Relaxed crystal structures

Sc3HfN4 (C2/m), relaxed in r2SCAN:
{"group": "C2/m", "cell": {"a": 5.512, "b": 9.549, "c": 10.558, "beta": 100.01}, "sites": [["Sc", "2a", 0, 0, 0], ["Sc", "4h", 0, 0.1669, 0.5], ["Sc", "4i", 0.2471, 0, 0.7485], ["Sc", "8j", 0.2492, 0.1668, 0.2514], ["Hf", "2d", 0, 0.5, 0.5], ["Hf", "4g", 0, 0.3336, 0], ["N", "4i", 0.1295, 0, 0.376], ["N", "4i", 0.3779, 0, 0.1225], ["N", "8j", 0.1232, 0.3354, 0.376], ["N", "8j", 0.1276, 0.1685, 0.8773]]}
